Relaxed crystal structures

SrLaVO4 (I4mm), relaxed in r2SCAN:
{"group": "I4mm", "cell": {"a": 3.863, "c": 12.588}, "sites": [["La", "2a", 0, 0, 0.36], ["Sr", "2a", 0, 0, 0.6456], ["V", "2a", 0, 0, 0.005], ["O", "4b", 0, 0.5, 0.9996], ["O", "2a", 0, 0, 0.1748], ["O", "2a", 0, 0, 0.8384]]}

Sr3VHO4 (Pmmm), relaxed in r2SCAN:
{"group": "Pmmm", "cell": {"a": 3.649, "b": 3.843, "c": 8.969}, "sites": [["V", "1a", 0, 0, 0], ["H", "1b", 0.5, 0, 0], ["O", "1e", 0, 0.5, 0], ["O", "2q", 0, 0, 0.2241], ["Sr", "2t", 0.5, 0.5, 0.2127], ["Sr", "1c", 0, 0, 0.5], ["O", "1h", 0.5, 0.5, 0.5]]}

Sr7V2H2O9 (Immm), relaxed in r2SCAN:
{"group": "Immm", "cell": {"a": 3.645, "b": 3.823, "c": 41.166}, "sites": [["Sr", "2c", 0.5, 0.5, 0], ["Sr", "4i", 0, 0, 0.4056], ["Sr", "4i", 0, 0, 0.1574], ["Sr", "4i", 0, 0, 0.281], ["V", "4i", 0, 0, 0.0486], ["O", "2a", 0, 0, 0], ["O", "4i", 0, 0, 0.0971], ["O", "4i", 0, 0, 0.3431], ["O", "4i", 0, 0, 0.2192], ["O", "4j", 0, 0.5, 0.0481], ["H", "4j", 0.5, 0, 0.0486]]}

Sr3VHO4 (Pmmm), relaxed in r2SCANh:
{"group": "Pmmm", "cell": {"a": 3.643, "b": 3.841, "c": 8.955}, "sites": [["V", "1a", 0, 0, 0], ["H", "1b", 0.5, 0, 0], ["O", "1e", 0, 0.5, 0], ["O", "2q", 0, 0, 0.2241], ["Sr", "2t", 0.5, 0.5, 0.2131], ["Sr", "1c", 0, 0, 0.5], ["O", "1h", 0.5, 0.5, 0.5]]}
